Relaxed surfaces of Sc3Ag4Al4 (Immm)

Miller indices refer to the conventional cell with roughly a = 3.2 Å, b = 4.6 Å, c = 28.1 Å. A slab's termination, or an adsorbate's site, needn't be the most stable one. Unless it was free, the lattice is the bulk crystal's, which may come from another functional.

A (107) slab (20 Ag, 20 Al and 15 Sc atoms), relaxed in r2SCAN:
55
Lattice="4.5281 0 0 -2.2641 17.8799 0 0 0 25.9063" pbc="T T F"
Al -0.001 4.871 7.631
Ag -0.001 7.715 7.819
Ag 2.266 12.725 7.794
Al 0.001 17.679 7.801
Sc 2.264 2.944 7.907
Sc 0.001 10.856 8.045
Sc 2.266 15.802 7.964
Ag 2.263 6.034 8.246
Ag 0.001 0.915 8.355
Al 0.002 13.813 8.443
Al 2.263 8.83 8.455
Al 0 3.042 9.828
Al 0.001 15.898 10.01
Ag 2.265 10.846 10.079
Ag 0 5.853 10.168
Sc 2.264 1.131 10.512
Sc 0 8.832 10.498
Sc 2.265 13.878 10.45
Ag 2.265 4.149 10.655
Ag 2.265 16.945 10.784
Al 0.002 11.878 10.853
Al 2.264 6.871 10.984
Ag 0 3.743 12.494
Al 0.001 13.888 12.509
Al 0 0.993 12.552
Ag 2.263 8.893 12.58
Sc 0 16.899 12.887
Sc 0 6.828 13.019
Sc 2.264 11.863 12.953
Ag 2.265 14.833 13.326
Ag 2.264 2.104 13.413
Al 2.264 4.854 13.355
Al -0.001 9.839 13.397
Al 2.264 16.855 14.923
Ag 2.263 6.782 15.123
Al -0.002 11.848 15.053
Ag -0.001 1.698 15.251
Sc 0 4.716 15.395
Sc 0 14.894 15.409
Sc 2.263 9.849 15.456
Ag 0 17.874 15.738
Ag 2.263 12.88 15.827
Al -0.001 7.829 15.896
Al 2.264 2.805 16.079
Al -0.002 9.913 17.464
Al 2.266 14.897 17.451
Ag 2.263 4.932 17.552
Ag 2.265 17.693 17.66
Sc 2.262 7.924 17.942
Sc -0.001 12.87 17.861
Sc 0 2.903 18
Al -0.001 6.048 18.106
Ag 2.262 11.002 18.112
Ag 0.001 16.011 18.087
Al 2.265 0.975 18.275

A (114) slab (20 Ag, 20 Al and 15 Sc atoms), relaxed in r2SCAN:
55
Lattice="5.5452 0 0 0.9226 14.8833 0 0 0 25.8608" pbc="T T F"
Al 5.408 6.758 7.676
Al 3.577 10.803 7.762
Ag 4.527 4.283 7.945
Sc 2.739 8.009 7.911
Ag 0.863 0.065 7.977
Sc 0.968 12.038 8.057
Sc 3.709 1.392 8.235
Ag 1.77 5.106 8.233
Ag 5.51 9.217 8.367
Al 3.697 13.281 8.512
Al 0.85 2.576 8.587
Al 3.718 5.954 9.871
Al 1.89 9.987 9.991
Ag 5.56 14.078 10.122
Ag 2.772 3.376 10.273
Sc 0.979 7.112 10.398
Sc 4.711 11.2 10.511
Sc 1.865 0.486 10.617
Ag 5.528 4.191 10.698
Ag 3.743 8.363 10.763
Al 1.89 12.431 10.893
Al 4.624 1.605 11.069
Al 1.839 4.995 12.367
Al 5.554 9.07 12.479
Ag 3.734 13.19 12.54
Ag 0.928 2.43 12.801
Sc 4.605 6.194 12.802
Sc 2.775 10.293 12.93
Ag 3.699 3.273 13.059
Sc 0.945 14.392 13.059
Ag 1.816 7.396 13.321
Al 5.541 11.516 13.382
Al 2.788 0.708 13.494
Al 5.549 4.098 14.792
Al 3.66 8.155 14.967
Ag 1.807 12.223 15.098
Ag 4.645 1.512 15.163
Sc 2.762 5.217 15.243
Sc 0.839 9.386 15.35
Sc 4.571 13.474 15.463
Ag 1.856 2.326 15.588
Ag 5.535 6.508 15.739
Al 3.66 10.6 15.87
Al 1.832 14.632 15.99
Al 3.778 3.127 17.274
Al 1.853 7.306 17.349
Ag 5.585 11.369 17.493
Ag 2.858 0.596 17.628
Sc 0.919 4.311 17.626
Sc 4.582 8.548 17.804
Ag 0.1 1.42 17.916
Ag 3.764 5.638 17.884
Sc 2.811 12.577 17.95
Al 1.973 9.783 18.099
Al 5.687 13.829 18.185

A (100) slab (28 Ag, 28 Al and 21 Sc atoms), relaxed in r2SCAN:
77
Lattice="4.5281 0 0 0 27.8701 0 0 0 24.5025" pbc="T T F"
Sc 0 0 7.547
Sc 2.264 3.93 7.603
Ag 0 7.336 7.6
Al 2.264 8.652 7.555
Ag 2.264 11.297 7.632
Al 0 12.627 7.645
Al 0 15.243 7.645
Ag 2.264 16.574 7.632
Al 2.264 19.218 7.555
Ag 0 20.534 7.6
Sc 2.264 23.94 7.603
Ag 0 2.553 8.722
Ag 0 25.317 8.722
Ag 2.264 6.428 9.034
Sc 0 9.995 8.967
Sc 2.264 13.935 8.991
Sc 0 17.875 8.967
Ag 2.264 21.442 9.034
Al 2.264 1.293 9.09
Al 2.264 26.577 9.09
Al 0 5.095 9.153
Al 0 22.775 9.153
Al 2.264 8.784 10.613
Al 0 12.628 10.632
Al 0 15.242 10.632
Al 2.264 19.086 10.613
Sc 0 0 10.658
Sc 2.264 3.847 10.683
Ag 0 7.422 10.665
Ag 2.264 11.361 10.662
Ag 2.264 16.509 10.662
Ag 0 20.449 10.665
Sc 2.264 24.024 10.683
Al 2.264 1.291 12.251
Ag 0 2.563 12.251
Al 0 5.146 12.251
Ag 2.264 6.522 12.251
Sc 0 10.032 12.251
Sc 2.264 13.935 12.251
Sc 0 17.838 12.251
Ag 2.264 21.348 12.251
Al 0 22.724 12.251
Ag 0 25.307 12.251
Al 2.264 26.579 12.251
Sc 0 0 13.845
Sc 2.264 3.847 13.82
Ag 0 7.422 13.837
Ag 2.264 11.361 13.841
Ag 2.264 16.509 13.841
Ag 0 20.449 13.837
Sc 2.264 24.024 13.82
Al 2.264 8.784 13.889
Al 0 12.628 13.871
Al 0 15.242 13.871
Al 2.264 19.086 13.889
Al 0 5.095 15.349
Al 0 22.775 15.349
Al 2.264 1.293 15.412
Al 2.264 26.577 15.412
Ag 2.264 6.428 15.469
Sc 0 9.995 15.536
Sc 2.264 13.935 15.512
Sc 0 17.875 15.536
Ag 2.264 21.442 15.469
Ag 0 2.553 15.781
Ag 0 25.317 15.781
Sc 2.264 3.93 16.899
Ag 0 7.336 16.903
Al 2.264 8.652 16.948
Ag 2.264 11.297 16.87
Al 0 12.627 16.858
Al 0 15.243 16.858
Ag 2.264 16.574 16.87
Al 2.264 19.218 16.948
Ag 0 20.534 16.903
Sc 2.264 23.94 16.899
Sc 0 0 16.956

A (001) slab (4 Ag, 4 Al and 3 Sc atoms), relaxed in r2SCAN:
11
Lattice="3.2008 0 0 0 4.5281 0 0 0 27.9554" pbc="T T F"
Ag 0 0 7.611
Al 0 2.264 8.803
Sc 1.6 0 10.08
Ag 0 2.264 11.395
Al 0 0 12.676
Sc 1.6 2.264 13.978
Al 0 0 15.28
Ag 0 2.264 16.561
Sc 1.6 0 17.876
Al 0 2.264 19.153
Ag 0 0 20.344

A (105) slab (16 Ag, 16 Al and 12 Sc atoms), relaxed in r2SCAN with the first 18 atoms held:
44
Lattice="4.5281 0 0 -2.2641 16.0692 0 0 0 25.9151" pbc="T T F"
Al 2.264 6.023 10.911
Ag 2.264 3.27 11.176
Sc 2.264 0.209 11.263
Al 0 13.214 11.349
Ag 2.264 14.316 11.982
Sc 2.264 11.287 12.089
Ag 2.264 8.259 12.195
Al 0 9.361 12.828
Sc 0 6.297 12.914
Ag 0 3.236 13.001
Al 0 0.483 13.266
Al 2.264 4.429 13.687
Ag 2.264 1.676 13.951
Sc 0 14.684 14.039
Al 0 11.62 14.125
Ag 2.264 12.722 14.758
Sc 2.264 9.693 14.864
Ag 2.264 6.665 14.971
Ag 0 6.251 7.745
Al 0 3.447 7.94
Al 2.264 7.449 8.262
Ag 2.264 4.674 8.404
Sc 2.264 1.653 8.514
Al 0 14.611 8.824
Ag 2.264 15.811 9.201
Sc 2.264 12.819 9.347
Ag 2.264 9.778 9.519
Sc 0 7.924 10.106
Al 0 10.916 10.143
Ag 0 4.844 10.317
Al 0 2.049 10.434
Sc 0 4.661 15.633
Al 0 7.744 15.642
Ag 0 1.579 15.856
Al 2.264 14.933 16.105
Al 2.264 2.791 16.478
Ag 2.264 0.032 16.649
Al 0 10.052 16.843
Sc 0 13.006 16.752
Ag 2.264 11.21 17.325
Sc 2.264 8.121 17.617
Ag 2.264 5.074 17.748
Al 0 6.309 18.105
Sc 0 3.287 18.285

A (103) slab (16 Ag, 16 Al and 12 Sc atoms), relaxed in r2SCAN:
44
Lattice="4.5281 0 0 -2.2641 14.739 0 0 0 27.4793" pbc="T T F"
Sc 2.264 2.438 7.645
Al 0 14.283 8.423
Ag 0 0.806 8.537
Ag 0 5.957 8.701
Al 2.264 7.212 9.089
Sc 2.264 12.607 9.233
Al 0 3.28 9.315
Ag 2.264 4.57 9.652
Ag 2.264 9.69 9.972
Al 0 10.917 10.395
Sc 2.264 1.67 10.545
Sc 0 7.973 10.847
Al 0 13.409 11.111
Ag 2.264 14.604 11.53
Ag 0 4.917 11.556
Al 2.264 6.249 11.935
Sc 2.264 11.643 12.233
Al 0 2.301 12.396
Ag 2.264 3.624 12.836
Ag 2.264 8.637 12.913
Al 0 9.882 13.202
Sc 2.264 0.612 13.561
Sc 0 6.828 13.919
Al 0 12.297 14.278
Ag 0 3.817 14.643
Ag 2.264 13.542 14.567
Al 2.264 5.139 15.084
Sc 2.264 10.536 15.246
Al 0 1.191 15.544
Ag 2.264 2.523 15.924
Ag 2.264 7.576 15.949
Al 0 8.77 16.368
Sc 0 14.206 16.633
Sc 0 5.77 16.935
Al 0 11.262 17.084
Ag 2.264 12.489 17.507
Ag 0 2.871 17.827
Al 2.264 4.16 18.164
Sc 2.264 9.572 18.247
Al 0 0.228 18.39
Ag 2.264 1.483 18.778
Ag 2.264 6.634 18.943
Al 0 7.896 19.057
Sc 0 5.002 19.835

A (112) slab (16 Ag, 16 Al and 12 Sc atoms), relaxed in r2SCAN with the first 18 atoms held:
44
Lattice="5.5452 0 0 -0.925 14.1781 0 0 0 24.7825" pbc="T T F"
Al 4.621 4.823 10.494
Al 0 12.416 10.589
Sc 2.773 13.696 10.829
Al 0.925 0.798 11.069
Al 1.849 8.392 11.164
Sc 4.621 9.605 11.391
Ag 1.849 10.926 11.639
Ag 0.925 5.934 12.032
Ag 3.698 6.799 12.195
Ag 2.774 1.807 12.588
Sc 0.001 3.127 12.836
Al 2.774 4.341 13.063
Al 3.698 11.934 13.158
Sc 0.925 13.214 13.398
Al 4.623 0.316 13.638
Al 0.001 7.91 13.733
Sc 2.774 9.123 13.96
Ag 0.001 10.444 14.208
Ag 0.857 2.78 7.661
Sc 3.691 4.119 7.804
Al 0.792 5.304 8.062
Al 1.687 12.825 8.211
Sc -0.896 14.112 8.328
Al 2.737 1.237 8.541
Al 3.583 8.831 8.768
Sc 0.906 10.092 8.864
Ag 3.647 11.371 9.072
Ag 2.717 6.433 9.387
Ag -0.05 7.294 9.552
Ag 4.65 2.29 9.947
Sc 1.883 3.592 10.297
Ag 4.693 5.408 14.532
Ag 1.925 6.383 14.716
Ag 0.984 1.337 15.124
Sc 3.724 2.605 15.41
Al 1.031 3.843 15.598
Al 1.874 11.502 15.668
Sc 4.601 12.805 15.895
Al 2.011 14.07 16.018
Al 3.816 7.455 16.309
Sc 0.939 8.665 16.46
Ag 3.791 10.005 16.531
Ag 2.921 5.053 17.012
Ag 0.152 5.82 17.148

A (101) slab (32 Ag, 32 Al and 24 Sc atoms), relaxed in r2SCAN:
88
Lattice="4.5281 0 0 0 28.0533 0 0 0 27.6198" pbc="T T F"
Sc 0 27.955 7.682
Sc 2.264 3.882 8.047
Sc 0 17.945 8.102
Ag 0 7.251 8.406
Ag 2.264 21.408 8.431
Al 2.264 8.577 8.479
Al 0 22.735 8.535
Ag 0 2.4 8.946
Ag 2.264 11.197 8.901
Ag 0 25.324 8.941
Al 0 12.504 9.047
Al 2.264 26.62 9.035
Al 2.264 1.135 9.239
Al 0 15.149 9.312
Ag 2.264 16.435 9.274
Al 2.264 18.985 9.644
Al 0 4.843 9.743
Ag 2.264 6.191 9.733
Ag 0 20.327 9.75
Sc 0 9.737 10.032
Sc 2.264 23.827 10.102
Sc 2.264 13.683 10.502
Sc 0 27.805 10.724
Sc 2.264 3.443 11.139
Sc 0 17.57 11.083
Ag 0 6.997 11.447
Al 2.264 8.373 11.513
Ag 2.264 21.051 11.496
Al 0 22.423 11.58
Ag 2.264 10.918 11.892
Ag 0 24.959 11.985
Al 2.264 26.218 12.037
Al 0 12.164 12.052
Al 0 14.778 12.252
Al 2.264 0.746 12.504
Ag 2.264 16.04 12.481
Ag 0 2.007 12.723
Al 0 4.589 12.782
Al 2.264 18.611 12.784
Ag 2.264 5.967 12.938
Ag 0 19.985 12.966
Sc 0 9.344 13.297
Sc 2.264 23.44 13.366
Sc 2.264 13.34 13.747
Sc 0 27.279 13.873
Sc 2.264 3.222 14.322
Sc 0 17.179 14.254
Ag 0 6.598 14.681
Ag 2.264 20.634 14.654
Al 2.264 7.977 14.838
Al 0 22.008 14.835
Ag 2.264 10.559 14.896
Al 0 11.82 15.116
Ag 0 24.579 15.139
Al 2.264 25.841 15.368
Al 2.264 0.401 15.568
Al 0 14.401 15.583
Ag 2.264 15.66 15.635
Ag 0 1.648 15.728
Al 2.264 18.196 16.04
Al 0 4.193 16.107
Ag 0 19.568 16.124
Ag 2.264 5.569 16.172
Sc 0 9.123 16.48
Sc 2.264 23.049 16.537
Sc 2.264 12.814 16.896
Sc 0 26.936 17.118
Sc 0 16.793 17.518
Sc 2.264 2.828 17.588
Ag 0 6.375 17.886
Al 2.264 7.723 17.876
Ag 2.264 20.292 17.87
Al 0 21.634 17.976
Ag 0 24.184 18.346
Al 2.264 25.471 18.308
Al 0 11.43 18.38
Al 2.264 0.062 18.573
Al 0 13.999 18.585
Ag 0 1.369 18.719
Ag 2.264 10.166 18.674
Ag 2.264 15.295 18.678
Al 0 3.988 19.141
Al 2.264 17.884 19.085
Ag 2.264 5.315 19.214
Ag 0 19.211 19.189
Sc 2.264 22.674 19.518
Sc 0 8.684 19.572
Sc 2.264 12.664 19.938

A (110) slab (16 Ag, 16 Al and 12 Sc atoms), relaxed in r2SCAN:
44
Lattice="5.5452 0 0 -2.7726 13.9351 0 0 0 25.3551" pbc="T T F"
Al 3.522 8.744 7.633
Sc 0.894 9.967 7.555
Ag -1.913 11.301 7.661
Sc 0.038 0.06 8.825
Ag -0.108 7.433 8.823
Al -0.028 12.662 8.824
Ag 2.657 6.58 8.864
Al 2.658 1.304 8.977
Sc 1.832 3.911 9.982
Ag 1.896 11.389 9.999
Ag 4.586 2.61 10.09
Al -1.006 5.181 10.052
Al 1.876 8.82 10.054
Sc -0.868 10.044 10.139
Al 0.967 1.324 11.313
Ag 0.906 6.546 11.346
Al -1.803 12.639 11.34
Ag 3.676 7.476 11.445
Sc 1.024 13.898 11.414
Ag 2.804 2.573 12.611
Al 2.787 5.145 12.568
Sc 0.034 3.891 12.651
Sc 2.741 10.044 12.704
Ag -0.029 11.362 12.744
Al -0.012 8.79 12.787
Sc 1.751 0.037 13.941
Ag -0.901 6.459 13.911
Al 4.578 1.296 14.015
Ag 1.869 7.389 14.009
Al 1.808 12.611 14.043
Sc 3.643 3.891 15.216
Al 0.899 5.115 15.301
Al 3.781 8.754 15.303
Ag -1.811 11.325 15.265
Ag 0.879 2.546 15.356
Sc 0.943 10.024 15.373
Al 0.117 12.631 16.378
Al 2.803 1.273 16.531
Ag 2.883 6.502 16.532
Ag 0.118 7.355 16.491
Sc 2.737 13.875 16.53
Ag 4.688 2.634 17.694
Al -0.747 5.191 17.722
Sc 1.881 3.968 17.8
